Relaxed structures: Fm-3m Rb2O(111) on R-3c Al2O3(0001)

1 cell of Rb2O(111) on 1 of Al2O3(0001), with [01-1] along [1-210]; the film is strained by +0.2% and +0.2% in the plane and +0.0% along its normal. The learned potential PET-MAD placed the film on the substrate, for up to three pairs of terminations. DFT then relaxed up to 6 Å on each side of the interface, with the rest of the substrate held and the rest of the film rigid, and the same atoms of each slab alone.

The interface (16 Al, 29 O and 10 Rb atoms), relaxed in r2SCAN+rVV10:
55
Lattice="4.7491 0 0 -2.3745 4.1128 0 0 0 48" pbc="T T F"
Al 0.001 2.742 6.825
O 3.249 0.062 7.018
O 0.804 1.268 7.018
O 3.071 2.781 7.017
Al 2.375 1.37 7.9
Al 0 0 8.164
O 1.637 0.089 9.165
O 3.853 1.371 9.165
O 1.634 2.649 9.164
Al 0 2.741 10.039
Al 2.374 1.371 10.496
O 0.727 1.482 11.342
O -1.454 2.742 11.342
O 0.727 4.001 11.342
Al 0 0 12.18
Al 0 2.742 12.662
O 1.454 0 13.5
O -0.727 1.26 13.5
O 1.647 2.853 13.5
Al 2.374 1.371 14.338
Al 0 0 14.821
O 3.102 0.111 15.659
O 0.92 1.371 15.659
O 3.102 2.631 15.659
Al 0 2.742 16.497
Al 2.374 1.371 16.98
O -0.727 1.482 17.818
O 1.454 2.742 17.818
O -0.727 4.001 17.818
Al 0 0 18.646
Al 0 2.742 19.143
O 3.28 0.014 19.983
O 0.747 1.266 19.983
O 3.098 2.833 19.983
Al 2.374 1.371 20.938
Al 0 0 21.234
O 1.575 0.075 22.145
O 3.896 1.326 22.145
O 1.652 2.711 22.145
Al 0 2.742 22.707
Rb 2.374 1.371 24.212
O 0 2.742 24.543
Rb 0 0 25.385
Rb -0.001 2.744 27.383
O -0.002 0.003 28.346
Rb 2.373 1.374 29.314
Rb -0.002 0.003 31.25
O 2.373 1.374 32.218
Rb -0.002 2.745 33.186
Rb 2.373 1.374 35.121
O -0.002 2.745 36.089
Rb -0.001 0.003 37.066
Rb 0.001 2.747 39.029
O 2.369 4.11 39.974
Rb 2.379 1.376 41.14

The strained slab of Fm-3m Rb2O(111) alone (5 O and 10 Rb atoms), relaxed in r2SCAN+rVV10:
15
Lattice="4.7491 0 0 -2.3745 4.1128 0 0 0 32" pbc="T T F"
Rb 2.369 1.373 7.175
O -0.008 2.744 8.268
Rb 4.742 0.003 9.217
Rb -0.007 2.746 11.162
O 4.743 0.004 12.128
Rb 2.368 1.375 13.095
Rb 4.743 0.004 15.031
O 2.368 1.375 15.999
Rb -0.006 2.746 16.967
Rb 2.368 1.375 18.902
O -0.006 2.746 19.87
Rb 4.744 0.004 20.847
Rb -0.004 2.748 22.81
O 2.365 4.111 23.755
Rb 2.374 1.378 24.921
